Relaxed structures from a DFT study of Al(CH3CH(CH2)CH3)3 adsorbed on Al-terminated θ-CuAl2(001) precovered with 15.9 Al per nm²

They can include metastable forms and reference structures, such as a clean host or a free molecule. Learned potentials proposed many of the starting structures, and made any amorphous part.

A slab (Al109Cu30), relaxed in rev-vdW-DF2 with the first 60 atoms held:
139
Lattice="13.5152 0 0 0 13.5152 0 0 0 22.5" pbc="T T F"
Al 2.275 0.068 6
Al 5.474 0.428 6
Al 13.447 2.275 6
Al 3.131 2.635 6
Al 7.681 2.771 6
Al 10.88 3.131 6
Al 5.338 4.978 6
Al 8.537 5.338 6
Al 13.087 5.474 6
Al 2.771 5.834 6
Al 10.744 7.681 6
Al 0.428 8.041 6
Al 4.978 8.177 6
Al 8.177 8.537 6
Al 2.635 10.384 6
Al 5.834 10.744 6
Al 10.384 10.88 6
Al 0.068 11.24 6
Al 8.041 13.087 6
Al 11.24 13.447 6
Cu 0 0 7.218
Cu 9.461 1.352 7.218
Cu 5.406 2.703 7.218
Cu 1.352 4.055 7.218
Cu 10.812 5.406 7.218
Cu 6.758 6.758 7.218
Cu 2.703 8.109 7.218
Cu 12.164 9.461 7.218
Cu 8.109 10.812 7.218
Cu 4.055 12.164 7.218
Al 3.987 0.924 8.435
Al 7.186 1.284 8.435
Al 11.736 1.419 8.435
Al 1.419 1.779 8.435
Al 9.393 3.627 8.435
Al 12.591 3.987 8.435
Al 3.627 4.122 8.435
Al 6.826 4.482 8.435
Al 1.284 6.33 8.435
Al 4.482 6.69 8.435
Al 9.033 6.826 8.435
Al 12.232 7.186 8.435
Al 6.69 9.033 8.435
Al 9.889 9.393 8.435
Al 0.924 9.529 8.435
Al 4.122 9.889 8.435
Al 12.096 11.736 8.435
Al 1.779 12.096 8.435
Al 6.33 12.232 8.435
Al 9.529 12.591 8.435
Cu 0 0 9.653
Cu 9.461 1.352 9.653
Cu 5.406 2.703 9.653
Cu 1.352 4.055 9.653
Cu 10.812 5.406 9.653
Cu 6.758 6.758 9.653
Cu 2.703 8.109 9.653
Cu 12.164 9.461 9.653
Cu 8.109 10.812 9.653
Cu 4.055 12.164 9.653
Al 5.445 0.456 10.848
Al 7.697 2.797 10.786
Al 10.942 3.102 10.773
Al 5.314 4.964 10.819
Al 13.073 5.487 10.796
Al 2.753 5.826 10.791
Al 0.387 8.026 10.793
Al 4.973 8.202 10.806
Al 8.201 8.514 10.84
Al 2.661 10.392 10.832
Al 5.832 10.729 10.807
Al 10.363 10.839 10.842
Al 0.114 11.241 10.753
Al 8.055 13.102 10.813
Al 11.238 13.399 10.778
Al 2.297 0.094 10.851
Al 0.014 2.257 10.872
Al 3.126 2.638 10.868
Al 8.532 5.367 10.851
Al 10.719 7.67 10.867
Cu 0.057 0.004 12.124
Cu 9.521 1.291 12.102
Cu 5.4 2.71 12.143
Cu 1.353 4.083 12.133
Cu 10.771 5.405 12.114
Cu 6.711 6.722 12.134
Cu 2.647 8.149 12.133
Cu 12.104 9.41 12.131
Cu 8.127 10.842 12.145
Cu 4.07 12.135 12.145
Al 4.309 6.566 12.942
Al 12.033 11.759 12.923
Al 6.399 12.424 12.945
Al 9.352 3.581 12.981
Al 12.559 3.953 13.02
Al 1.105 6.415 13.04
Al 0.901 9.706 12.954
Al 11.769 1.42 13.063
Al 6.679 9.022 13.059
Al 7.335 1.388 13.154
Al 6.846 4.482 13.191
Al 3.914 0.934 13.259
Al 1.437 1.85 13.312
Al 3.566 4.011 13.317
Al 12.007 7.174 13.312
Al 9.777 9.335 13.298
Al 4.103 9.826 13.26
Al 1.863 12.196 13.275
Al 9.504 12.598 13.326
Al 8.97 6.76 13.35
Al 5.551 2.62 14.734
Al 6.319 6.755 14.749
Al 12.154 9.542 14.729
Al 4.4 12.131 14.729
Al 13.502 0.017 14.761
Al 1.155 4.291 14.823
Al 10.792 5.048 14.834
Al 2.375 8.218 14.842
Al 7.799 10.924 14.788
Al 9.795 1.313 14.995
Al 6.707 0.062 15.43
Al 12.19 2.744 15.431
Al 8.185 3.355 15.375
Al 3.623 5.923 15.425
Al 0.854 10.719 15.421
Al 11.377 12.238 15.419
Al 0.066 6.745 15.557
Al 8.233 8.401 15.569
Al 5.672 9.344 15.552
Al 10.976 7.462 16.099
Al 1.143 1.94 16.202
Al 3.424 3.409 16.209
Al 8.597 5.881 16.195
Al 2.205 12.846 16.212
Al 4.332 0.855 16.334
Al 10.043 10.116 16.309
Al 6.03 4.69 16.441
Al 3.354 10.248 16.352
Al 8.98 12.688 16.488

A slab (Al109Cu30), relaxed in rev-vdW-DF2 with the first 60 atoms held:
139
Lattice="13.5152 0 0 0 13.5152 0 0 0 22.5" pbc="T T F"
Al 2.275 0.068 6
Al 5.474 0.428 6
Al 13.447 2.275 6
Al 3.131 2.635 6
Al 7.681 2.771 6
Al 10.88 3.131 6
Al 5.338 4.978 6
Al 8.537 5.338 6
Al 13.087 5.474 6
Al 2.771 5.834 6
Al 10.744 7.681 6
Al 0.428 8.041 6
Al 4.978 8.177 6
Al 8.177 8.537 6
Al 2.635 10.384 6
Al 5.834 10.744 6
Al 10.384 10.88 6
Al 0.068 11.24 6
Al 8.041 13.087 6
Al 11.24 13.447 6
Cu 0 0 7.218
Cu 9.461 1.352 7.218
Cu 5.406 2.703 7.218
Cu 1.352 4.055 7.218
Cu 10.812 5.406 7.218
Cu 6.758 6.758 7.218
Cu 2.703 8.109 7.218
Cu 12.164 9.461 7.218
Cu 8.109 10.812 7.218
Cu 4.055 12.164 7.218
Al 3.987 0.924 8.435
Al 7.186 1.284 8.435
Al 11.736 1.419 8.435
Al 1.419 1.779 8.435
Al 9.393 3.627 8.435
Al 12.591 3.987 8.435
Al 3.627 4.122 8.435
Al 6.826 4.482 8.435
Al 1.284 6.33 8.435
Al 4.482 6.69 8.435
Al 9.033 6.826 8.435
Al 12.232 7.186 8.435
Al 6.69 9.033 8.435
Al 9.889 9.393 8.435
Al 0.924 9.529 8.435
Al 4.122 9.889 8.435
Al 12.096 11.736 8.435
Al 1.779 12.096 8.435
Al 6.33 12.232 8.435
Al 9.529 12.591 8.435
Cu 0 0 9.653
Cu 9.461 1.352 9.653
Cu 5.406 2.703 9.653
Cu 1.352 4.055 9.653
Cu 10.812 5.406 9.653
Cu 6.758 6.758 9.653
Cu 2.703 8.109 9.653
Cu 12.164 9.461 9.653
Cu 8.109 10.812 9.653
Cu 4.055 12.164 9.653
Al 5.439 0.452 10.833
Al 13.501 2.265 10.847
Al 7.702 2.798 10.814
Al 10.889 3.124 10.812
Al 5.329 4.952 10.809
Al 13.084 5.498 10.803
Al 2.763 5.821 10.774
Al 0.395 8.039 10.807
Al 4.995 8.193 10.772
Al 8.201 8.514 10.833
Al 2.636 10.396 10.803
Al 5.846 10.735 10.801
Al 10.353 10.842 10.843
Al 0.099 11.24 10.778
Al 8.043 13.11 10.811
Al 11.224 13.406 10.766
Al 2.296 0.072 10.873
Al 3.112 2.619 10.858
Al 8.544 5.35 10.874
Al 10.711 7.688 10.862
Cu 9.502 1.333 12.12
Cu 5.373 2.7 12.134
Cu 1.354 4.101 12.136
Cu 10.79 5.407 12.142
Cu 6.739 6.698 12.12
Cu 2.677 8.136 12.104
Cu 12.117 9.477 12.124
Cu 8.119 10.829 12.145
Cu 4.067 12.119 12.139
Cu 0.069 13.511 12.12
Al 4.352 6.559 12.903
Al 12.005 11.799 12.929
Al 11.767 1.405 13.041
Al 12.598 3.915 12.988
Al 0.935 9.66 12.987
Al 4.247 9.795 13.034
Al 6.38 12.443 12.967
Al 1.176 6.429 13.082
Al 6.784 8.963 13.114
Al 3.907 0.844 13.233
Al 7.314 1.403 13.178
Al 6.887 4.431 13.196
Al 12.111 7.269 13.205
Al 1.453 1.865 13.285
Al 9.421 3.589 13.266
Al 3.532 4.042 13.289
Al 1.859 12.144 13.314
Al 9.475 12.591 13.279
Al 8.986 6.774 13.372
Al 9.81 9.356 13.355
Al 13.473 0.036 14.712
Al 5.351 2.6 14.668
Al 6.349 6.707 14.706
Al 11.072 5.254 14.767
Al 2.691 8.235 14.773
Al 12.231 9.662 14.772
Al 7.739 10.933 14.784
Al 4.365 11.916 14.791
Al 1.134 4.342 14.903
Al 9.793 1.26 14.95
Al 12.362 2.663 15.393
Al 3.69 5.905 15.397
Al 11.3 12.346 15.406
Al 6.628 0.078 15.454
Al 7.812 2.989 15.486
Al 0.002 6.915 15.537
Al 5.412 9.355 15.461
Al 1.205 10.302 15.566
Al 8.058 8.416 15.757
Al 10.827 7.625 15.945
Al 8.626 5.749 16.039
Al 2.064 12.693 16.139
Al 4.159 0.762 16.198
Al 1.281 1.844 16.16
Al 9.969 10.187 16.246
Al 3.403 3.438 16.276
Al 5.977 4.685 16.411
Al 8.906 12.711 16.524
Al 10.135 3.482 16.592

A slab (Al109Cu30), relaxed in rev-vdW-DF2 with the first 60 atoms held:
139
Lattice="13.5152 0 0 0 13.5152 0 0 0 22.5" pbc="T T F"
Al 2.275 0.068 6
Al 5.474 0.428 6
Al 13.447 2.275 6
Al 3.131 2.635 6
Al 7.681 2.771 6
Al 10.88 3.131 6
Al 5.338 4.978 6
Al 8.537 5.338 6
Al 13.087 5.474 6
Al 2.771 5.834 6
Al 10.744 7.681 6
Al 0.428 8.041 6
Al 4.978 8.177 6
Al 8.177 8.537 6
Al 2.635 10.384 6
Al 5.834 10.744 6
Al 10.384 10.88 6
Al 0.068 11.24 6
Al 8.041 13.087 6
Al 11.24 13.447 6
Cu 0 0 7.218
Cu 9.461 1.352 7.218
Cu 5.406 2.703 7.218
Cu 1.352 4.055 7.218
Cu 10.812 5.406 7.218
Cu 6.758 6.758 7.218
Cu 2.703 8.109 7.218
Cu 12.164 9.461 7.218
Cu 8.109 10.812 7.218
Cu 4.055 12.164 7.218
Al 3.987 0.924 8.435
Al 7.186 1.284 8.435
Al 11.736 1.419 8.435
Al 1.419 1.779 8.435
Al 9.393 3.627 8.435
Al 12.591 3.987 8.435
Al 3.627 4.122 8.435
Al 6.826 4.482 8.435
Al 1.284 6.33 8.435
Al 4.482 6.69 8.435
Al 9.033 6.826 8.435
Al 12.232 7.186 8.435
Al 6.69 9.033 8.435
Al 9.889 9.393 8.435
Al 0.924 9.529 8.435
Al 4.122 9.889 8.435
Al 12.096 11.736 8.435
Al 1.779 12.096 8.435
Al 6.33 12.232 8.435
Al 9.529 12.591 8.435
Cu 0 0 9.653
Cu 9.461 1.352 9.653
Cu 5.406 2.703 9.653
Cu 1.352 4.055 9.653
Cu 10.812 5.406 9.653
Cu 6.758 6.758 9.653
Cu 2.703 8.109 9.653
Cu 12.164 9.461 9.653
Cu 8.109 10.812 9.653
Cu 4.055 12.164 9.653
Al 2.282 0.08 10.846
Al 5.438 0.446 10.824
Al 3.11 2.636 10.847
Al 7.711 2.833 10.798
Al 10.863 3.124 10.843
Al 5.365 4.966 10.843
Al 13.079 5.473 10.802
Al 2.785 5.814 10.785
Al 10.715 7.682 10.834
Al 0.411 8.027 10.793
Al 4.979 8.19 10.81
Al 8.201 8.511 10.842
Al 2.671 10.399 10.834
Al 5.829 10.699 10.793
Al 0.1 11.251 10.78
Al 8.039 13.106 10.765
Al 11.242 13.41 10.794
Al 13.473 2.256 10.864
Al 8.536 5.374 10.888
Al 10.387 10.83 10.856
Cu 0.042 -0.001 12.131
Cu 9.475 1.353 12.109
Cu 5.397 2.719 12.101
Cu 1.331 4.063 12.134
Cu 10.776 5.385 12.126
Cu 6.73 6.753 12.138
Cu 2.69 8.155 12.136
Cu 12.151 9.444 12.128
Cu 8.166 10.784 12.115
Cu 4.085 12.144 12.134
Al 6.433 12.314 12.916
Al 12.555 3.88 13.006
Al 1.219 6.38 13.043
Al 4.358 6.578 12.957
Al 0.979 9.733 12.952
Al 9.605 12.557 13.049
Al 7.239 1.302 13.072
Al 11.73 1.361 13.104
Al 12.169 7.168 13.116
Al 6.729 9.052 13.105
Al 12.138 11.727 13.108
Al 3.842 0.961 13.162
Al 6.906 4.494 13.23
Al 9.37 3.594 13.323
Al 3.52 4.053 13.278
Al 9 6.781 13.337
Al 4.135 9.852 13.297
Al 1.879 12.246 13.295
Al 1.367 1.835 13.35
Al 9.871 9.33 13.357
Al 5.455 2.636 14.568
Al 11.048 5.267 14.75
Al 6.406 6.817 14.742
Al 12.336 9.368 14.712
Al 4.412 12.228 14.692
Al 9.445 1.201 14.802
Al 2.418 8.193 14.847
Al 8.047 10.945 14.802
Al 1.11 4.304 14.867
Al 13.429 13.485 14.857
Al 0.876 10.788 15.423
Al 10.954 12.57 15.431
Al 6.912 13.303 15.374
Al 12.221 2.672 15.463
Al 3.747 5.916 15.451
Al 0.008 6.79 15.481
Al 5.811 9.443 15.605
Al 8.32 8.434 15.737
Al 8.667 5.792 16.02
Al 3.409 3.378 16.14
Al 1.161 1.927 16.223
Al 6.15 4.608 16.231
Al 10.959 7.519 16.204
Al 10.276 10.154 16.234
Al 3.414 10.28 16.243
Al 2.285 12.919 16.197
Al 9.788 3.392 16.276
Al 4.562 0.879 16.389
Al 7.359 2.179 16.505

A slab (Al109Cu30), relaxed in rev-vdW-DF2 with the first 60 atoms held:
139
Lattice="13.5152 0 0 0 13.5152 0 0 0 22.5" pbc="T T F"
Al 2.275 0.068 6
Al 5.474 0.428 6
Al 13.447 2.275 6
Al 3.131 2.635 6
Al 7.681 2.771 6
Al 10.88 3.131 6
Al 5.338 4.978 6
Al 8.537 5.338 6
Al 13.087 5.474 6
Al 2.771 5.834 6
Al 10.744 7.681 6
Al 0.428 8.041 6
Al 4.978 8.177 6
Al 8.177 8.537 6
Al 2.635 10.384 6
Al 5.834 10.744 6
Al 10.384 10.88 6
Al 0.068 11.24 6
Al 8.041 13.087 6
Al 11.24 13.447 6
Cu 0 0 7.218
Cu 9.461 1.352 7.218
Cu 5.406 2.703 7.218
Cu 1.352 4.055 7.218
Cu 10.812 5.406 7.218
Cu 6.758 6.758 7.218
Cu 2.703 8.109 7.218
Cu 12.164 9.461 7.218
Cu 8.109 10.812 7.218
Cu 4.055 12.164 7.218
Al 3.987 0.924 8.435
Al 7.186 1.284 8.435
Al 11.736 1.419 8.435
Al 1.419 1.779 8.435
Al 9.393 3.627 8.435
Al 12.591 3.987 8.435
Al 3.627 4.122 8.435
Al 6.826 4.482 8.435
Al 1.284 6.33 8.435
Al 4.482 6.69 8.435
Al 9.033 6.826 8.435
Al 12.232 7.186 8.435
Al 6.69 9.033 8.435
Al 9.889 9.393 8.435
Al 0.924 9.529 8.435
Al 4.122 9.889 8.435
Al 12.096 11.736 8.435
Al 1.779 12.096 8.435
Al 6.33 12.232 8.435
Al 9.529 12.591 8.435
Cu 0 0 9.653
Cu 9.461 1.352 9.653
Cu 5.406 2.703 9.653
Cu 1.352 4.055 9.653
Cu 10.812 5.406 9.653
Cu 6.758 6.758 9.653
Cu 2.703 8.109 9.653
Cu 12.164 9.461 9.653
Cu 8.109 10.812 9.653
Cu 4.055 12.164 9.653
Al 5.433 0.45 10.826
Al 13.495 2.282 10.841
Al 7.696 2.799 10.832
Al 10.86 3.147 10.837
Al 5.374 4.941 10.844
Al 13.089 5.501 10.795
Al 2.794 5.809 10.78
Al 0.402 8.045 10.8
Al 4.997 8.172 10.784
Al 8.2 8.517 10.832
Al 2.63 10.386 10.801
Al 5.832 10.716 10.784
Al 0.099 11.241 10.78
Al 8.023 13.111 10.79
Al 11.216 13.408 10.758
Al 2.293 0.08 10.869
Al 3.12 2.634 10.874
Al 8.55 5.347 10.883
Al 10.715 7.7 10.85
Al 10.35 10.833 10.851
Cu 0.063 0.023 12.116
Cu 9.481 1.354 12.124
Cu 5.395 2.683 12.141
Cu 1.373 4.106 12.148
Cu 10.812 5.428 12.122
Cu 6.762 6.718 12.12
Cu 2.693 8.108 12.109
Cu 12.124 9.503 12.12
Cu 8.116 10.818 12.137
Cu 4.022 12.107 12.135
Al 4.393 6.542 12.945
Al 12.033 11.813 12.94
Al 6.333 12.379 12.926
Al 11.786 1.463 12.995
Al 12.602 3.953 13.008
Al 0.947 9.639 12.988
Al 4.246 9.777 13.02
Al 1.151 6.434 13.055
Al 6.801 8.986 13.148
Al 3.916 0.862 13.196
Al 7.302 1.337 13.229
Al 6.881 4.426 13.229
Al 12.113 7.307 13.188
Al 9.503 12.576 13.175
Al 1.447 1.874 13.308
Al 9.39 3.654 13.286
Al 3.563 4.029 13.337
Al 9.036 6.811 13.332
Al 1.803 12.157 13.321
Al 9.827 9.383 13.398
Al 13.411 0.075 14.713
Al 5.445 2.562 14.691
Al 6.515 6.749 14.685
Al 9.745 1.294 14.762
Al 11.078 5.316 14.755
Al 2.704 8.126 14.778
Al 12.251 9.732 14.786
Al 7.795 10.973 14.78
Al 4.175 11.883 14.786
Al 1.118 4.371 14.888
Al 12.241 2.714 15.431
Al 11.203 12.401 15.378
Al 6.366 13.358 15.398
Al 4.017 5.939 15.514
Al 0.013 6.952 15.512
Al 5.361 9.397 15.466
Al 1.262 10.236 15.567
Al 10.848 7.722 15.903
Al 3.959 0.809 16.094
Al 8.738 5.988 16.073
Al 7.893 8.59 16.086
Al 1.199 1.908 16.171
Al 3.398 3.477 16.179
Al 6.415 4.517 16.212
Al 1.913 12.686 16.184
Al 9.8 3.513 16.257
Al 9.967 10.254 16.323
Al 7.62 1.988 16.39
Al 8.802 12.876 16.507

A slab (Al110C12Cu30H27), relaxed in rev-vdW-DF2 with the first 60 atoms held:
179
Lattice="13.5152 0 0 0 13.5152 0 0 0 30" pbc="T T F"
Al 2.275 0.068 6
Al 5.474 0.428 6
Al 13.447 2.275 6
Al 3.131 2.635 6
Al 7.681 2.771 6
Al 10.88 3.131 6
Al 5.338 4.978 6
Al 8.537 5.338 6
Al 13.087 5.474 6
Al 2.771 5.834 6
Al 10.744 7.681 6
Al 0.428 8.041 6
Al 4.978 8.177 6
Al 8.177 8.537 6
Al 2.635 10.384 6
Al 5.834 10.744 6
Al 10.384 10.88 6
Al 0.068 11.24 6
Al 8.041 13.087 6
Al 11.24 13.447 6
Cu 0 0 7.218
Cu 9.461 1.352 7.218
Cu 5.406 2.703 7.218
Cu 1.352 4.055 7.218
Cu 10.812 5.406 7.218
Cu 6.758 6.758 7.218
Cu 2.703 8.109 7.218
Cu 12.164 9.461 7.218
Cu 8.109 10.812 7.218
Cu 4.055 12.164 7.218
Al 3.987 0.924 8.435
Al 7.186 1.284 8.435
Al 11.736 1.419 8.435
Al 1.419 1.779 8.435
Al 9.393 3.627 8.435
Al 12.591 3.987 8.435
Al 3.627 4.122 8.435
Al 6.826 4.482 8.435
Al 1.284 6.33 8.435
Al 4.482 6.69 8.435
Al 9.033 6.826 8.435
Al 12.232 7.186 8.435
Al 6.69 9.033 8.435
Al 9.889 9.393 8.435
Al 0.924 9.529 8.435
Al 4.122 9.889 8.435
Al 12.096 11.736 8.435
Al 1.779 12.096 8.435
Al 6.33 12.232 8.435
Al 9.529 12.591 8.435
Cu 0 0 9.653
Cu 9.461 1.352 9.653
Cu 5.406 2.703 9.653
Cu 1.352 4.055 9.653
Cu 10.812 5.406 9.653
Cu 6.758 6.758 9.653
Cu 2.703 8.109 9.653
Cu 12.164 9.461 9.653
Cu 8.109 10.812 9.653
Cu 4.055 12.164 9.653
Al 2.29 0.095 10.806
Al 5.502 0.425 10.794
Al 3.119 2.656 10.846
Al 7.685 2.779 10.813
Al 10.907 3.103 10.793
Al 5.324 4.947 10.829
Al 13.057 5.474 10.793
Al 2.765 5.815 10.798
Al 0.381 8.014 10.757
Al 4.978 8.188 10.799
Al 8.213 8.507 10.82
Al 2.657 10.385 10.817
Al 5.83 10.721 10.799
Al 10.37 10.87 10.845
Al 0.108 11.253 10.767
Al 8.073 13.097 10.827
Al 11.245 13.431 10.803
Al 13.489 2.269 10.854
Al 8.517 5.343 10.853
Al 10.719 7.676 10.857
Cu 0.066 0.046 12.117
Cu 9.513 1.311 12.13
Cu 10.759 5.413 12.117
Cu 6.719 6.686 12.139
Cu 2.651 8.134 12.136
Cu 12.093 9.443 12.123
Cu 8.126 10.834 12.13
Cu 4.064 12.094 12.14
Cu 5.373 2.686 12.16
Cu 1.338 4.066 12.158
Al 4.338 6.574 12.943
Al 0.883 9.652 12.924
Al 12.072 11.795 12.946
Al 3.847 0.916 12.985
Al 9.306 3.607 13.02
Al 12.505 3.885 12.997
Al 1.031 6.429 12.985
Al 6.667 9.004 13.009
Al 6.366 12.398 12.957
Al 11.781 1.307 13.189
Al 7.283 1.378 13.182
Al 4.126 9.82 13.248
Al 1.812 12.17 13.163
Al 3.576 4.025 13.339
Al 6.75 4.426 13.266
Al 8.954 6.771 13.329
Al 11.97 7.231 13.298
Al 9.793 9.355 13.295
Al 9.514 12.594 13.293
Al 1.322 1.877 13.409
Al 12.177 9.605 14.744
Al 7.831 10.903 14.738
Al 1.134 4.391 14.785
Al 10.816 5.156 14.798
Al 6.366 6.728 14.772
Al 2.311 8.13 14.792
Al 4.28 12.183 14.778
Al 9.69 1.323 14.948
Al 5.375 2.428 14.886
Al 0.23 13.468 15.017
Al 0.941 10.746 15.313
Al 6.567 0.008 15.416
Al 11.955 2.822 15.432
Al 8.074 3.317 15.414
Al 3.685 5.946 15.413
Al 11.364 12.445 15.387
Al 3.025 0.941 15.499
Al 13.497 6.775 15.519
Al 5.793 9.29 15.493
Al 8.335 8.376 15.563
Al 8.617 5.844 16.209
Al 10.976 7.536 16.177
Al 3.455 10.067 16.22
Al 3.302 3.497 16.313
Al 10.063 10.226 16.251
Al 0.838 2.253 16.381
Al 5.953 4.637 16.443
Al 8.903 12.718 16.44
Al 2.241 12.354 16.926
H 2.207 7.541 17.76
H 13.458 0.03 18.076
H 6.241 10.653 18.08
H 13.005 11.078 18.108
H 4.961 12.885 18.257
Al 3.111 10.382 18.837
C 2.215 7.55 18.871
H 4.387 7.886 18.877
H 0.796 9.19 18.918
H 7.635 11.373 18.917
C 1.712 12.587 18.905
H 1.492 5.485 18.951
H 3.918 6.18 19.007
H 0.201 6.714 18.994
C 12.833 11.714 18.993
H 11.769 11.997 19.001
C 0.208 12.956 18.978
H 6.358 0.098 19.078
C 6.675 10.856 19.077
C 5.433 13.04 19.247
H 2.336 13.464 19.163
C 1.222 6.482 19.338
C 3.638 7.2 19.316
C 1.797 8.962 19.324
H 6.889 9.884 19.551
H 1.884 11.896 19.76
H 4.754 0.147 19.851
H 13.029 11.101 19.889
C 5.718 11.697 19.921
C 13.447 0.331 20.192
H 12.384 0.613 20.239
H 0.527 1.256 20.151
C 4.428 10.924 20.232
H 1.203 6.426 20.439
H 3.732 7.258 20.414
H 1.691 8.972 20.429
H 4.687 9.969 20.73
H 6.23 11.914 20.879
H 3.834 11.485 20.98
H 0.187 13.32 21.127

A slab (Al110C12Cu30H27), relaxed in rev-vdW-DF2 with the first 60 atoms held:
179
Lattice="13.5152 0 0 0 13.5152 0 0 0 30" pbc="T T F"
Al 2.275 0.068 6
Al 5.474 0.428 6
Al 13.447 2.275 6
Al 3.131 2.635 6
Al 7.681 2.771 6
Al 10.88 3.131 6
Al 5.338 4.978 6
Al 8.537 5.338 6
Al 13.087 5.474 6
Al 2.771 5.834 6
Al 10.744 7.681 6
Al 0.428 8.041 6
Al 4.978 8.177 6
Al 8.177 8.537 6
Al 2.635 10.384 6
Al 5.834 10.744 6
Al 10.384 10.88 6
Al 0.068 11.24 6
Al 8.041 13.087 6
Al 11.24 13.447 6
Cu 0 0 7.218
Cu 9.461 1.352 7.218
Cu 5.406 2.703 7.218
Cu 1.352 4.055 7.218
Cu 10.812 5.406 7.218
Cu 6.758 6.758 7.218
Cu 2.703 8.109 7.218
Cu 12.164 9.461 7.218
Cu 8.109 10.812 7.218
Cu 4.055 12.164 7.218
Al 3.987 0.924 8.435
Al 7.186 1.284 8.435
Al 11.736 1.419 8.435
Al 1.419 1.779 8.435
Al 9.393 3.627 8.435
Al 12.591 3.987 8.435
Al 3.627 4.122 8.435
Al 6.826 4.482 8.435
Al 1.284 6.33 8.435
Al 4.482 6.69 8.435
Al 9.033 6.826 8.435
Al 12.232 7.186 8.435
Al 6.69 9.033 8.435
Al 9.889 9.393 8.435
Al 0.924 9.529 8.435
Al 4.122 9.889 8.435
Al 12.096 11.736 8.435
Al 1.779 12.096 8.435
Al 6.33 12.232 8.435
Al 9.529 12.591 8.435
Cu 0 0 9.653
Cu 9.461 1.352 9.653
Cu 5.406 2.703 9.653
Cu 1.352 4.055 9.653
Cu 10.812 5.406 9.653
Cu 6.758 6.758 9.653
Cu 2.703 8.109 9.653
Cu 12.164 9.461 9.653
Cu 8.109 10.812 9.653
Cu 4.055 12.164 9.653
Al 7.7 2.796 10.787
Al 10.947 3.106 10.771
Al 5.313 4.96 10.811
Al 8.548 5.361 10.849
Al 13.076 5.483 10.799
Al 2.757 5.824 10.789
Al 0.388 8.018 10.784
Al 4.983 8.188 10.786
Al 8.232 8.507 10.805
Al 2.639 10.403 10.785
Al 5.839 10.743 10.805
Al 10.36 10.847 10.838
Al 0.096 11.249 10.757
Al 8.042 13.113 10.805
Al 11.237 13.409 10.78
Al 2.298 0.088 10.861
Al 5.435 0.463 10.851
Al 0.015 2.254 10.879
Al 3.124 2.629 10.878
Al 10.741 7.668 10.875
Cu 9.512 1.303 12.097
Cu 5.395 2.715 12.149
Cu 1.357 4.088 12.135
Cu 10.791 5.417 12.121
Cu 6.73 6.704 12.121
Cu 2.667 8.141 12.118
Cu 12.108 9.427 12.133
Cu 8.121 10.855 12.147
Cu 0.059 13.51 12.148
Cu 4.066 12.149 12.157
Al 4.336 6.569 12.935
Al 0.921 9.69 12.905
Al 11.993 11.777 12.916
Al 6.397 12.453 12.945
Al 9.393 3.58 12.994
Al 12.564 3.947 13.027
Al 1.109 6.429 13.034
Al 4.239 9.81 13.039
Al 11.748 1.42 13.084
Al 6.886 4.458 13.141
Al 6.799 8.969 13.064
Al 7.338 1.411 13.177
Al 3.947 0.932 13.287
Al 1.452 1.848 13.29
Al 3.568 4.025 13.327
Al 12.018 7.197 13.33
Al 9.777 9.356 13.302
Al 1.872 12.187 13.299
Al 9.47 12.624 13.326
Al 8.989 6.766 13.351
Al 6.361 6.688 14.736
Al 12.152 9.595 14.723
Al 13.475 0.018 14.769
Al 5.561 2.669 14.754
Al 1.166 4.326 14.82
Al 10.805 5.077 14.847
Al 2.482 8.251 14.782
Al 7.746 10.945 14.808
Al 4.426 12.07 14.763
Al 9.773 1.32 15.048
Al 6.696 0.083 15.438
Al 12.179 2.756 15.445
Al 8.197 3.412 15.372
Al 3.662 5.949 15.433
Al 5.548 9.269 15.398
Al 0.951 10.611 15.352
Al 11.302 12.289 15.399
Al 8.209 8.415 15.547
Al 0.126 6.813 15.557
Al 1.164 1.969 16.128
Al 11.018 7.492 16.117
Al 2.191 12.864 16.141
Al 3.428 3.45 16.238
Al 4.31 0.883 16.289
Al 8.627 5.92 16.255
Al 10.019 10.124 16.307
Al 6.044 4.702 16.524
Al 3.356 10.262 16.459
Al 8.94 12.687 16.554
H 0.088 9.39 17.7
H 12.703 10.887 17.88
H 3.518 8.726 18.009
H 6.071 10.454 18.065
C 13.453 10.247 18.391
Al 1.656 11.285 18.394
H 5.075 11.884 18.433
C 3.28 9.695 18.51
H 2.041 0.924 18.652
H 13.238 13.485 18.741
C 5.51 10.967 18.865
H 2.412 9.343 19.106
H 5.551 8.198 19.197
H 13.288 1.623 19.39
H 11.931 9.093 19.367
C 4.443 10.053 19.472
C 1.655 0.537 19.62
C 0.127 0.593 19.558
H 6.24 11.272 19.631
C 12.809 9.693 19.681
H 0.609 7.947 19.795
C 2.191 12.62 19.785
H 3.293 12.661 19.833
C 5.082 8.769 20.017
H 11.617 11.485 20.053
H 3.996 10.594 20.324
C 0.227 8.751 20.445
H 13.2 0.235 20.501
H 4.334 8.12 20.497
H 1.846 2.506 20.554
C 12.292 10.804 20.594
C 2.186 1.47 20.713
H 3.287 1.471 20.731
H 5.864 8.997 20.758
H 1.857 12.217 20.764
H 1.089 9.3 20.865
H 13.124 11.406 20.995
H 13.22 8.278 21.29
H 11.74 10.386 21.45
H 1.832 1.145 21.705
